Relaxed structures from a DFT study of gaseous Cu(OEt); name: ethoxocopper

They can include metastable forms and fragments. An ion may have rearranged or come apart. Learned potentials proposed many of the starting structures.

The neutral form of Cu(OEt) (2 C, 1 Cu, 5 H and 1 O atoms, singlet), relaxed in ωB97X-D3(BJ):
9
pbc="F F F"
Cu -0.043 -0.289 2.466
C -0.096 0.801 -0.392
C 0.128 -0.703 -0.267
O -0.293 -1.233 0.955
H -1.148 1.04 -0.21
H 0.513 1.336 0.349
H 0.181 1.173 -1.384
H 1.194 -0.919 -0.451
H -0.437 -1.206 -1.067

The cation of Cu(OEt) (2 C, 1 Cu, 5 H and 1 O atoms, charge +1, doublet), relaxed in ωB97X-D3(BJ):
9
pbc="F F F"
Cu -0.414 -0.285 2.503
C -0.071 0.823 -0.363
C 0.168 -0.667 -0.302
O 0.033 -1.242 0.942
H -1.092 1.062 -0.05
H 0.647 1.354 0.271
H 0.055 1.194 -1.381
H 1.171 -0.979 -0.655
H -0.497 -1.259 -0.964

The anion of Cu(OEt) (2 C, 1 Cu, 5 H and 1 O atoms, charge -1, doublet), relaxed in ωB97X-D3(BJ):
9
pbc="F F F"
Cu 0.269 -0.566 2.626
C -0.129 0.831 -0.45
C 0.081 -0.674 -0.232
O -0.431 -1.13 0.961
H -1.196 1.069 -0.392
H 0.383 1.393 0.338
H 0.256 1.157 -1.427
H 1.168 -0.877 -0.341
H -0.402 -1.204 -1.081
